Relaxed structures from a DFT study of one CO molecule in amorphous SiOCN with 11% H (modelled as Si40O40N18C10H14)

They can include metastable forms, forms that only their symmetry keeps from distorting, and reference structures, such as a clean host or a free molecule. Many lattices were held, and may come from another functional. Learned potentials proposed many of the starting structures, and made any amorphous part.

A cell of the film with one added CO (11 C, 14 H, 18 N, 41 O and 40 Si atoms), relaxed in r2SCAN+rVV10:
124
Lattice="11.6475 0.0188 0.1176 0.0186 11.5256 -0.0268 0.1177 -0.0266 11.4698" pbc="T T T"
O 0.138 4.116 0.338
H 6.229 3.1 0.379
Si 7.426 5.046 0.421
N 4.081 5.79 0.385
Si 5.231 7.09 0.61
C 9.301 5.109 0.741
O 11.591 6.92 0.74
O 7.438 9.305 0.731
Si 8.043 7.81 0.764
O 0.083 0.775 0.882
Si 10.329 3.563 0.945
Si 8.102 10.793 0.942
N 6.841 6.575 1.017
H 3.679 8.883 0.998
N 6.592 3.68 1.145
Si 11.227 10.788 1.264
C 4.406 8.382 1.646
Si 3.406 5.13 1.84
O 1.793 5.263 1.812
N 9.63 10.482 1.819
H 5.115 9.158 1.944
Si 0.709 6.486 2.041
O 7.196 0.076 2.058
O 4.012 3.648 2.139
N 9.048 7.66 2.128
O 0.677 10.244 2.183
Si 9.38 5.993 2.395
Si 5.592 3.351 2.534
H 11.272 2.191 2.767
C 10.556 3.02 2.771
N 1.682 7.763 2.808
O 2.855 0.691 2.907
Si 9.507 9.117 2.901
Si 3.441 7.678 3.047
O 5.662 1.823 3.094
H 9.608 2.6 3.144
O 3.855 6.091 3.064
O 8.281 5.175 3.279
C 10.963 5.991 3.274
Si 6.403 0.395 3.442
C 2.289 1.562 3.364
Si 0.829 9.164 3.36
O 5.376 10.663 3.662
O 5.919 4.364 3.768
N 10.868 8.781 3.894
O 8.257 9.326 3.925
Si 11.076 4.335 4.06
Si 7.031 5.399 4.283
O 6.685 7.001 4.284
H 1.757 3.869 4.443
Si 10.663 7.24 4.641
N 3.889 8.341 4.557
O 1.567 9.947 4.561
H 8.492 0.338 4.721
N 0.917 4.289 4.827
Si 7.708 8.144 4.919
Si 4.944 9.691 4.907
C 7.452 0.559 5
H 7.435 1.607 5.335
O 10.037 4.471 5.347
N 9.106 7.128 5.431
O 0.174 6.907 5.601
O 7.5 5.011 5.809
O 2.631 6.124 5.84
Si 1.103 5.599 5.926
C 6.567 9.237 5.928
Si 3.354 7.552 6.041
Si 2.235 10.173 5.999
N 3.918 10.587 5.981
Si 9.037 5.472 6.155
Si 7.071 11.037 6.486
O 1.382 11.374 6.745
O 4.739 7.213 6.781
N 2.343 8.669 6.915
O 5.772 0.216 7.323
Si 5.945 8.174 7.289
H 3.612 2.027 7.397
O 0.668 5.234 7.441
Si 4.542 10.729 7.594
O 8.184 11.062 7.661
N 9.533 5.262 7.786
H 2.24 3.047 7.881
C 2.817 2.152 8.146
O 6.861 7.062 8.108
Si 1.798 0.573 8.211
N 5.299 9.333 8.342
H 8.923 5.746 8.45
Si 11.065 4.994 8.556
Si 2.31 9.122 8.574
C 3.089 10.856 8.733
O 9.511 1.436 8.879
O 0.753 9.242 8.969
O 4.671 5.768 9.085
Si 8.861 11.459 9.075
O 9.984 10.292 9.188
N 11.553 3.495 9.327
Si 6.187 6.337 9.423
C 0.429 0.59 9.545
H 7.298 4.301 9.601
O 3.187 8.235 9.638
Si 10.757 2.018 9.749
O 11.052 6.038 9.816
Si 4.749 8.784 9.847
Si 11.47 10.379 9.784
Si 3.499 2.338 9.885
O 2.206 4.963 10.086
N 7.163 5.136 10.173
O 4.423 3.59 10.252
Si 3.832 5.105 10.309
O 4.452 1.102 10.362
Si 3.717 11.196 10.419
Si 1.115 3.806 10.475
N 5.755 7.616 10.491
H 6.914 11.241 10.592
C 7.933 0.069 10.754
H 7.845 1.147 10.942
N 2.068 2.425 10.89
O 4.75 10.058 10.874
O 9.229 7.524 10.998
Si 1.303 0.915 11.154
O 10.108 2.36 11.269
Si 10.424 6.399 11.264
O 11.458 9.957 11.344
O 2.483 11.336 11.458

A cell of the film with one added CO (11 C, 14 H, 18 N, 41 O and 40 Si atoms), relaxed in r2SCAN+rVV10:
124
Lattice="11.6475 0.0188 0.1176 0.0186 11.5256 -0.0268 0.1177 -0.0266 11.4698" pbc="T T T"
O 2.375 11.374 0.012
O 0.14 4.127 0.333
H 6.229 3.095 0.381
Si 7.424 5.043 0.427
N 4.08 5.792 0.386
Si 5.234 7.088 0.616
C 9.301 5.111 0.743
O 11.589 6.928 0.733
O 7.436 9.303 0.731
Si 8.042 7.81 0.766
O 0.081 0.785 0.888
Si 10.334 3.57 0.943
Si 8.094 10.793 0.946
N 6.842 6.572 1.024
H 3.684 8.882 1.005
N 6.582 3.679 1.148
Si 11.221 10.802 1.278
C 4.409 8.38 1.653
Si 3.401 5.135 1.84
O 1.787 5.276 1.812
N 9.621 10.492 1.828
Si 0.707 6.503 2.036
H 5.12 9.153 1.952
O 7.173 0.066 2.057
O 3.994 3.652 2.144
N 9.049 7.666 2.13
O 0.676 10.26 2.193
Si 9.381 5.999 2.395
Si 5.573 3.348 2.533
H 11.319 2.218 2.749
C 10.581 3.029 2.767
N 1.679 7.776 2.809
Si 9.505 9.125 2.907
O 5.631 1.815 3.08
H 9.648 2.581 3.143
O 3.847 6.092 3.069
Si 3.437 7.68 3.053
O 8.286 5.174 3.28
C 10.965 6.004 3.271
Si 6.37 0.391 3.435
Si 0.827 9.178 3.368
O 5.34 10.661 3.658
O 5.92 4.357 3.767
N 10.866 8.788 3.899
O 8.251 9.324 3.929
Si 11.087 4.351 4.052
H 1.8 4.021 4.348
Si 7.033 5.391 4.282
O 6.685 6.993 4.291
Si 10.665 7.247 4.643
N 3.885 8.337 4.567
O 1.577 9.949 4.57
H 8.447 0.293 4.682
N 0.937 4.295 4.811
Si 7.707 8.14 4.923
Si 4.939 9.687 4.915
C 7.423 0.549 4.989
C 10.803 0.795 5.291
H 7.444 1.601 5.313
O 10.062 4.487 5.347
N 9.107 7.128 5.434
O 0.178 6.915 5.603
O 7.511 4.999 5.803
O 2.631 6.121 5.847
Si 1.1 5.601 5.925
C 6.564 9.235 5.932
Si 2.243 10.163 6.011
N 3.923 10.58 5.998
O 10.803 1.625 6.066
Si 3.355 7.547 6.051
Si 9.043 5.471 6.153
Si 7.066 11.037 6.487
O 4.741 7.209 6.788
O 1.391 11.356 6.767
N 2.345 8.662 6.93
O 5.777 0.212 7.341
Si 5.946 8.171 7.295
H 3.615 2.019 7.402
O 0.658 5.221 7.432
Si 4.546 10.725 7.609
O 8.198 11.072 7.647
N 9.529 5.252 7.785
H 2.241 3.038 7.884
O 6.865 7.061 8.112
Si 1.804 0.567 8.228
C 2.821 2.146 8.152
N 5.304 9.329 8.352
H 8.913 5.725 8.451
Si 11.06 4.985 8.555
Si 2.313 9.118 8.59
C 3.094 10.851 8.751
O 9.511 1.435 8.892
O 0.757 9.238 8.991
O 4.675 5.771 9.088
Si 8.863 11.456 9.074
O 9.99 10.292 9.185
N 11.556 3.492 9.328
Si 6.191 6.338 9.428
C 0.435 0.588 9.558
H 7.289 4.295 9.609
O 3.192 8.232 9.653
Si 10.76 2.015 9.755
O 11.048 6.035 9.812
Si 11.471 10.379 9.797
Si 3.502 2.338 9.89
Si 4.754 8.784 9.859
O 2.209 4.965 10.082
N 7.163 5.134 10.178
O 4.426 3.592 10.251
Si 3.834 5.107 10.309
O 4.457 1.104 10.37
Si 3.722 11.198 10.435
Si 1.118 3.808 10.472
N 5.762 7.616 10.498
H 6.911 11.228 10.588
C 7.927 0.061 10.751
H 7.832 1.14 10.933
N 2.07 2.43 10.893
O 4.756 10.058 10.886
O 9.226 7.523 10.997
Si 1.308 0.92 11.168
O 10.111 2.364 11.273
Si 10.422 6.399 11.261
O 11.448 9.966 11.358

A cell of the film with one added CO (11 C, 14 H, 18 N, 41 O and 40 Si atoms), relaxed in r2SCAN+rVV10:
124
Lattice="11.6475 0.0188 0.1176 0.0186 11.5256 -0.0268 0.1177 -0.0266 11.4698" pbc="T T T"
O 2.371 11.369 0.008
O 0.142 4.122 0.337
H 6.244 3.091 0.38
Si 7.431 5.045 0.423
N 4.087 5.786 0.385
Si 5.239 7.086 0.613
C 9.308 5.112 0.741
O 11.597 6.923 0.733
O 7.444 9.304 0.728
Si 8.05 7.81 0.764
O 0.076 0.778 0.885
Si 10.335 3.566 0.946
Si 8.1 10.795 0.948
N 6.849 6.574 1.022
H 3.7 8.892 1.008
N 6.593 3.679 1.146
Si 11.226 10.793 1.272
C 4.42 8.379 1.654
Si 3.411 5.13 1.84
O 1.797 5.268 1.813
N 9.628 10.491 1.829
Si 0.717 6.496 2.034
H 5.138 9.144 1.956
O 7.184 0.064 2.065
O 4.008 3.649 2.146
N 9.057 7.666 2.128
O 0.684 10.256 2.186
Si 9.395 6 2.39
Si 5.588 3.35 2.533
H 11.321 2.213 2.753
C 10.583 3.024 2.769
N 1.689 7.772 2.803
Si 9.512 9.123 2.905
O 5.655 1.821 3.091
O 3.856 6.091 3.067
Si 3.447 7.678 3.05
H 9.651 2.578 3.151
O 8.301 5.176 3.275
C 10.976 6.001 3.27
Si 6.389 0.395 3.446
Si 0.838 9.173 3.36
O 5.352 10.67 3.667
O 5.933 4.37 3.758
N 10.876 8.789 3.895
O 8.263 9.33 3.931
Si 11.094 4.345 4.052
Si 7.045 5.405 4.267
O 6.697 7.005 4.279
H 1.804 3.997 4.363
Si 10.676 7.248 4.64
N 3.89 8.338 4.563
O 1.58 9.95 4.561
H 8.478 0.321 4.718
N 0.941 4.287 4.815
Si 7.715 8.147 4.923
Si 4.938 9.691 4.915
C 7.441 0.553 5.003
H 7.437 1.604 5.329
O 10.069 4.482 5.348
N 9.119 7.135 5.432
O 0.184 6.91 5.602
O 7.527 5.02 5.789
O 2.636 6.119 5.843
Si 1.107 5.596 5.926
C 6.566 9.235 5.932
Si 3.355 7.549 6.046
Si 2.232 10.169 6.007
N 3.915 10.58 5.995
Si 9.059 5.48 6.151
Si 7.067 11.034 6.493
O 5.43 3.216 6.682
O 4.741 7.207 6.784
O 1.37 11.358 6.759
N 2.339 8.662 6.921
O 5.77 0.206 7.339
Si 5.946 8.17 7.294
H 3.565 1.994 7.389
O 0.665 5.219 7.433
C 6.143 3.425 7.541
Si 4.537 10.721 7.606
O 8.186 11.065 7.663
N 9.536 5.25 7.782
H 2.212 3.027 7.883
O 6.863 7.058 8.11
Si 1.782 0.556 8.225
C 2.791 2.134 8.153
N 5.297 9.326 8.348
H 8.902 5.689 8.453
Si 11.065 4.985 8.555
Si 2.304 9.112 8.582
C 3.081 10.844 8.745
O 9.514 1.432 8.884
O 0.748 9.232 8.982
O 4.677 5.764 9.087
Si 8.86 11.457 9.081
O 9.978 10.286 9.197
N 11.554 3.49 9.33
Si 6.193 6.334 9.429
C 0.424 0.579 9.561
H 7.239 4.287 9.609
O 3.186 8.224 9.643
Si 10.757 2.013 9.757
O 11.058 6.035 9.812
Si 11.463 10.37 9.797
Si 3.49 2.33 9.883
Si 4.746 8.778 9.852
O 2.208 4.962 10.086
O 4.416 3.584 10.245
N 7.166 5.133 10.179
Si 3.834 5.102 10.309
O 4.449 1.097 10.356
Si 3.713 11.192 10.427
Si 1.116 3.805 10.474
N 5.758 7.614 10.494
H 6.911 11.245 10.598
C 7.93 0.072 10.759
H 7.843 1.15 10.944
N 2.065 2.424 10.893
O 4.746 10.052 10.88
O 9.234 7.522 10.997
Si 1.303 0.914 11.165
O 10.109 2.362 11.274
Si 10.43 6.397 11.259
O 11.452 9.95 11.357

A cell of the film with one added CO (11 C, 14 H, 18 N, 41 O and 40 Si atoms), relaxed in r2SCAN+rVV10:
124
Lattice="11.6475 0.0188 0.1176 0.0186 11.5256 -0.0268 0.1177 -0.0266 11.4698" pbc="T T T"
O 2.362 11.364 0.013
O 0.139 4.126 0.33
H 6.234 3.099 0.351
Si 7.432 5.045 0.41
N 4.084 5.79 0.385
Si 5.239 7.085 0.608
C 9.307 5.113 0.732
O 11.595 6.926 0.728
O 7.442 9.305 0.719
Si 8.049 7.811 0.755
O 0.07 0.78 0.888
Si 10.334 3.569 0.941
Si 8.096 10.795 0.945
N 6.85 6.572 1.01
H 3.706 8.893 1.013
N 6.592 3.675 1.122
Si 11.218 10.795 1.274
C 4.423 8.375 1.657
Si 3.406 5.131 1.84
O 1.794 5.274 1.804
N 9.621 10.493 1.83
Si 0.714 6.5 2.032
H 5.143 9.137 1.964
O 7.178 0.062 2.062
O 4.007 3.649 2.129
N 9.054 7.669 2.121
O 0.677 10.256 2.186
Si 9.394 6.003 2.382
Si 5.587 3.349 2.508
H 11.322 2.216 2.745
C 10.583 3.026 2.763
N 1.685 7.775 2.804
Si 9.505 9.123 2.903
O 5.653 1.826 3.08
H 9.652 2.578 3.145
O 3.848 6.088 3.072
Si 3.443 7.678 3.051
O 8.303 5.178 3.267
C 10.972 6.004 3.266
Si 6.384 0.398 3.441
Si 0.831 9.175 3.362
O 5.943 4.376 3.724
O 5.342 10.679 3.665
N 10.868 8.79 3.895
O 8.253 9.328 3.927
Si 11.091 4.346 4.046
Si 7.05 5.402 4.261
O 6.69 7.001 4.278
H 1.803 3.933 4.425
Si 10.664 7.247 4.637
N 3.882 8.346 4.561
O 1.569 9.958 4.563
H 8.472 0.351 4.722
N 0.934 4.295 4.81
Si 7.706 8.146 4.92
Si 4.931 9.699 4.913
C 7.43 0.565 5.002
H 7.407 1.614 5.336
O 10.061 4.481 5.339
N 9.107 7.13 5.428
O 0.169 6.909 5.602
C 4.149 3.704 5.746
O 7.517 5.002 5.783
O 2.621 6.139 5.84
Si 1.097 5.6 5.92
C 6.558 9.24 5.928
Si 3.343 7.566 6.046
Si 2.224 10.18 6.008
N 3.909 10.586 5.996
Si 9.047 5.47 6.145
Si 7.059 11.041 6.491
O 4.901 3.972 6.554
O 4.726 7.219 6.786
O 1.367 11.371 6.764
N 2.327 8.674 6.921
O 5.761 0.217 7.334
Si 5.938 8.176 7.29
H 3.613 1.938 7.445
O 0.667 5.22 7.432
Si 4.533 10.727 7.608
O 8.177 11.069 7.662
N 9.534 5.251 7.777
H 2.268 3.021 7.868
O 6.856 7.061 8.1
Si 1.783 0.558 8.235
C 2.813 2.118 8.172
N 5.297 9.333 8.349
H 8.918 5.722 8.444
Si 11.066 4.984 8.55
Si 2.3 9.115 8.585
C 3.08 10.845 8.751
O 9.512 1.435 8.88
O 0.745 9.234 8.989
O 4.671 5.765 9.087
Si 8.857 11.46 9.077
O 9.978 10.29 9.189
N 11.557 3.488 9.325
Si 6.187 6.335 9.417
C 0.422 0.582 9.564
H 7.289 4.296 9.593
O 3.185 8.221 9.638
Si 10.756 2.014 9.753
O 11.056 6.036 9.805
Si 11.459 10.373 9.798
Si 3.497 2.327 9.904
Si 4.744 8.777 9.85
O 2.211 4.957 10.081
N 7.169 5.135 10.162
O 4.423 3.583 10.255
Si 3.835 5.1 10.31
O 4.449 1.091 10.382
Si 3.709 11.188 10.436
Si 1.117 3.803 10.472
N 5.758 7.613 10.489
H 6.909 11.253 10.596
C 7.93 0.075 10.757
H 7.848 1.154 10.945
N 2.064 2.424 10.903
O 4.74 10.045 10.885
O 9.235 7.524 10.989
Si 1.299 0.915 11.171
O 10.107 2.365 11.269
Si 10.431 6.399 11.252
O 11.439 9.954 11.357

A cell of the film with one added CO (11 C, 14 H, 18 N, 41 O and 40 Si atoms), relaxed in r2SCAN+rVV10:
124
Lattice="11.6475 0.0188 0.1176 0.0186 11.5256 -0.0268 0.1177 -0.0266 11.4698" pbc="T T T"
O 2.419 11.358 0
O 0.189 4.111 0.326
H 6.289 3.081 0.375
Si 7.478 5.032 0.417
N 4.134 5.773 0.377
Si 5.286 7.073 0.606
C 9.354 5.1 0.733
O 11.643 6.912 0.723
O 7.491 9.294 0.721
Si 8.096 7.799 0.756
O 0.124 0.768 0.877
Si 10.382 3.555 0.936
Si 8.148 10.783 0.94
N 6.896 6.562 1.015
H 3.745 8.877 1
N 6.639 3.667 1.142
Si 11.274 10.783 1.264
C 4.466 8.366 1.645
Si 3.457 5.117 1.833
O 1.843 5.257 1.803
N 9.676 10.479 1.819
H 5.183 9.132 1.947
Si 0.763 6.485 2.025
O 7.233 0.054 2.057
O 4.053 3.636 2.14
N 9.104 7.655 2.12
O 0.732 10.246 2.179
Si 9.44 5.988 2.382
Si 5.633 3.337 2.529
H 11.369 2.202 2.744
C 10.631 3.013 2.76
N 1.736 7.76 2.795
Si 9.559 9.111 2.896
Si 3.493 7.665 3.042
O 5.701 1.808 3.086
H 9.699 2.566 3.141
O 3.902 6.078 3.059
O 8.345 5.163 3.266
C 11.022 5.99 3.261
Si 6.438 0.382 3.439
Si 0.886 9.162 3.351
O 5.4 10.657 3.659
O 5.978 4.356 3.755
N 10.923 8.778 3.886
O 8.309 9.318 3.922
Si 11.14 4.334 4.042
Si 7.091 5.392 4.26
O 6.744 6.993 4.268
H 1.85 3.988 4.351
Si 10.722 7.237 4.63
N 3.937 8.325 4.555
O 1.628 9.938 4.553
H 8.527 0.303 4.71
N 0.987 4.276 4.804
Si 7.762 8.135 4.913
Si 4.986 9.678 4.907
C 7.491 0.537 4.995
H 7.491 1.588 5.321
O 10.115 4.471 5.338
N 9.166 7.123 5.422
O 0.231 6.899 5.592
O 7.572 5.01 5.783
O 2.682 6.107 5.835
Si 1.153 5.585 5.916
C 6.614 9.22 5.925
Si 3.402 7.536 6.038
Si 2.281 10.157 5.999
N 3.964 10.567 5.987
Si 9.106 5.468 6.142
Si 7.116 11.018 6.486
O 5.549 3.12 6.685
O 4.788 7.192 6.775
O 1.419 11.347 6.75
N 2.387 8.649 6.913
O 5.82 0.189 7.333
Si 5.993 8.154 7.285
H 3.617 1.982 7.382
O 0.709 5.207 7.423
C 6.251 3.346 7.548
Si 4.585 10.707 7.598
O 8.235 11.05 7.656
N 9.583 5.238 7.773
H 2.265 3.016 7.874
C 2.842 2.122 8.145
O 6.911 7.044 8.102
Si 1.832 0.545 8.217
N 5.343 9.31 8.34
H 8.948 5.678 8.444
Si 11.111 4.973 8.546
Si 2.352 9.1 8.574
C 3.129 10.832 8.737
O 9.562 1.419 8.875
O 0.796 9.221 8.974
O 4.725 5.751 9.078
Si 8.908 11.445 9.073
O 10.027 10.274 9.191
N 11.602 3.478 9.32
Si 6.241 6.321 9.422
C 0.473 0.569 9.552
H 7.288 4.273 9.604
O 3.232 8.211 9.636
Si 10.805 2.002 9.747
O 11.103 6.023 9.803
Si 4.793 8.764 9.845
Si 11.512 10.359 9.789
Si 3.539 2.318 9.875
O 2.257 4.95 10.075
O 4.466 3.571 10.236
N 7.213 5.119 10.173
O 4.498 1.084 10.35
Si 3.882 5.089 10.301
Si 3.761 11.179 10.419
Si 1.164 3.794 10.465
N 5.805 7.601 10.487
H 6.959 11.235 10.59
C 7.978 0.061 10.751
H 7.892 1.139 10.936
N 2.113 2.413 10.884
O 4.793 10.039 10.872
O 9.28 7.511 10.988
Si 1.351 0.903 11.157
O 10.156 2.351 11.264
Si 10.476 6.386 11.25
O 11.502 9.94 11.349

A cell of the film with one added CO (11 C, 14 H, 18 N, 41 O and 40 Si atoms), relaxed in r2SCAN+rVV10:
124
Lattice="11.6475 0.0188 0.1176 0.0186 11.5256 -0.0268 0.1177 -0.0266 11.4698" pbc="T T T"
O 2.339 11.384 0.02
H 6.196 3.112 0.389
O 0.111 4.142 0.351
Si 7.395 5.058 0.435
N 4.052 5.804 0.397
Si 5.204 7.101 0.625
O 11.56 6.941 0.741
O 7.406 9.318 0.739
C 9.271 5.127 0.75
Si 8.013 7.825 0.773
O 0.046 0.796 0.898
Si 10.302 3.583 0.953
N 6.813 6.587 1.031
H 3.658 8.899 1.018
Si 8.063 10.807 0.959
N 6.552 3.694 1.157
Si 11.189 10.812 1.284
C 4.381 8.393 1.665
O 1.76 5.288 1.823
N 9.591 10.505 1.84
Si 3.373 5.147 1.851
Si 0.678 6.515 2.043
H 5.095 9.163 1.966
O 7.145 0.078 2.073
N 9.02 7.68 2.138
O 3.967 3.664 2.155
O 0.645 10.269 2.199
Si 9.351 6.013 2.402
Si 5.546 3.36 2.543
H 11.283 2.232 2.761
C 10.546 3.043 2.773
N 1.65 7.788 2.817
Si 9.474 9.137 2.917
O 5.603 1.828 3.091
O 3.819 6.105 3.08
Si 3.409 7.692 3.063
H 9.616 2.596 3.157
O 8.257 5.189 3.289
C 10.935 6.02 3.278
Si 0.799 9.188 3.374
Si 6.343 0.405 3.451
O 5.312 10.675 3.671
O 5.893 4.37 3.776
N 10.837 8.804 3.91
O 8.222 9.336 3.942
Si 11.055 4.365 4.053
Si 7.005 5.404 4.292
O 6.656 7.006 4.303
H 1.767 4.027 4.354
N 3.854 8.35 4.576
O 1.545 9.966 4.575
H 8.425 0.342 4.715
Si 10.635 7.261 4.653
N 0.904 4.304 4.816
Si 7.676 8.154 4.936
Si 4.908 9.7 4.925
C 7.391 0.569 5.007
H 7.386 1.619 5.335
O 10.034 4.496 5.355
N 9.079 7.14 5.445
O 10.602 1.309 5.494
O 0.148 6.924 5.612
O 7.484 5.01 5.813
Si 1.07 5.61 5.933
O 2.6 6.131 5.852
C 6.533 9.248 5.944
Si 2.21 10.174 6.017
N 3.89 10.591 6.006
Si 3.322 7.559 6.059
Si 9.016 5.482 6.163
C 11.093 1.787 6.402
Si 7.032 11.053 6.5
O 4.707 7.221 6.798
O 1.357 11.365 6.775
N 2.309 8.673 6.935
Si 5.913 8.185 7.305
O 5.739 0.227 7.351
H 3.58 2.037 7.414
O 0.629 5.228 7.439
Si 4.51 10.738 7.619
O 8.158 11.09 7.666
N 9.502 5.256 7.794
H 2.204 3.052 7.897
O 6.832 7.074 8.121
Si 1.766 0.584 8.234
C 2.786 2.161 8.165
N 5.269 9.342 8.361
H 8.88 5.719 8.462
Si 11.034 4.997 8.567
Si 2.276 9.132 8.595
C 3.056 10.865 8.758
O 9.473 1.453 8.906
O 0.72 9.253 8.995
O 4.644 5.779 9.097
Si 8.826 11.473 9.091
O 9.954 10.31 9.197
N 11.525 3.512 9.351
Si 6.158 6.35 9.437
C 0.4 0.603 9.568
H 7.252 4.305 9.62
O 3.156 8.243 9.657
Si 10.73 2.032 9.764
O 11.019 6.055 9.818
Si 11.436 10.394 9.804
Si 3.468 2.349 9.902
Si 4.716 8.795 9.866
O 2.179 4.978 10.098
N 7.133 5.147 10.186
O 4.394 3.602 10.266
Si 3.804 5.117 10.321
O 4.422 1.114 10.38
Si 3.685 11.209 10.442
Si 1.087 3.822 10.49
N 5.726 7.628 10.506
H 6.876 11.254 10.607
C 7.895 0.081 10.769
N 2.038 2.442 10.907
O 4.717 10.067 10.895
H 7.808 1.16 10.954
O 9.197 7.539 11.005
Si 1.274 0.932 11.178
O 10.08 2.378 11.283
Si 10.393 6.415 11.267
O 11.412 9.976 11.364

A cell of the film with one added CO (11 C, 14 H, 18 N, 41 O and 40 Si atoms), relaxed in r2SCAN+rVV10:
124
Lattice="11.8071 -0.0246 -0.1788 -0.0242 11.4162 0.0065 -0.1796 0.0069 11.4107" pbc="T T T"
O 10.58 7.381 -0.146
O 5.9 7.719 -0.052
Si 10.048 10.128 -0.095
Si 5.218 6.205 -0.033
C 0.741 0.796 0.053
C 2.253 3.483 0.052
Si 7.711 4.762 0.344
Si 9.021 7.553 0.297
C 3.33 6.579 0.355
Si 10.782 3.931 0.468
H 3.836 10.593 0.546
N 1.544 9.348 0.646
C 4.282 9.606 0.644
O 4.028 1.291 0.769
Si 1.283 2.334 1.106
N 6.112 5.09 1.053
Si 2.96 8.415 1.131
Si 2.648 5.111 1.329
H 5.141 9.665 1.324
C 9.191 4.318 1.38
N 10.85 10.016 1.422
Si 0.692 10.668 1.377
O 11.759 3.08 1.506
H 9.05 3.37 1.917
N 9.192 7.686 1.988
H 9.302 5.108 2.136
Si 3.871 1.659 2.336
O 2.314 2.216 2.401
Si 5.406 4.252 2.42
O 3.869 4.771 2.384
H 0.329 5.405 2.379
H 8.345 7.781 2.547
Si 10.465 8.732 2.511
O 5.147 2.626 2.568
C 1.371 5.533 2.667
O 2.714 8.087 2.703
O 1.277 11.096 2.843
O 0.029 7.946 2.921
Si 1.442 7.266 3.31
O 3.805 0.439 3.395
H 1.573 4.799 3.458
H 8.397 1.769 3.623
C 6.036 7.92 3.643
N 6.394 4.438 3.781
O 9.894 9.256 3.944
H 9.294 3.228 4.036
H 6.74 5.382 3.956
Si 2.348 0.052 4.079
O 5.376 8.666 4.185
C 8.614 2.468 4.445
H 1.673 2.311 4.582
O 10.366 0.264 4.896
O 1.58 7.552 4.915
O 2.555 10.08 4.905
Si 7.062 3.366 4.972
C 1.692 1.402 5.199
Si 10.435 10.093 5.206
H 0.634 1.149 5.337
Si 1.598 9.011 5.641
Si 9.554 1.462 5.677
O 6.026 2.32 5.685
H 8.861 7.589 5.745
O 0.125 9.664 5.705
O 7.523 4.425 6.082
H 0.741 6.332 6.163
N 8.09 7.107 6.2
O 9.49 9.753 6.48
O 10.684 2.25 6.559
O 9.967 5.066 6.622
O 8.497 0.72 6.676
Si 8.42 5.518 6.803
Si 2.336 1.94 6.882
N 0.763 5.681 6.94
O 3.898 1.566 7.019
N 6.819 9.773 6.95
O 2.385 3.564 7.062
O 5.594 7.349 7.135
O 2.068 8.71 7.134
Si 5.449 1.967 7.165
Si 7.048 8.068 7.176
Si 8.319 10.621 7.217
O 3.581 5.9 7.254
Si 2.218 5.086 7.581
Si 11.216 5.169 7.654
O 4.059 10.296 7.764
O 6.067 0.652 7.888
Si 11.511 2.137 7.96
N 1.217 1.327 8.108
O 5.814 3.21 8.136
Si 5.637 10.514 8.055
Si 4.601 6.7 8.254
O 7.994 5.379 8.357
Si 2.873 9.35 8.371
N -0.031 3.761 8.725
O 10.683 6.246 8.775
N 7.581 7.916 8.824
O 8.481 10.511 8.83
O 10.665 1.172 8.959
N 2.101 5.308 9.306
C 3.695 7.992 9.29
N 1.768 10.218 9.402
Si 7.315 6.367 9.452
Si 1.634 0.51 9.632
Si 5.842 3.903 9.591
C 5.524 5.722 9.574
Si 7.622 9.396 9.679
N 5.958 9.917 9.661
O 3.085 1.229 9.834
Si 0.998 4.261 10.121
Si 2.437 6.83 10.075
N 0.883 7.581 10.1
Si 11.312 6.57 10.236
O 11.049 9.8 10.194
Si 0.77 9.243 10.446
O 4.728 3.159 10.491
O 7.219 3.741 10.5
Si 4.866 8.896 10.54
Si 10.638 1.254 10.581
O 10.167 2.777 10.838
Si 3.467 2.326 10.959
N 8.001 6.26 11.017
O 9.479 0.275 11.128
N 8.473 9.153 11.129
N -0.174 5.081 11.167
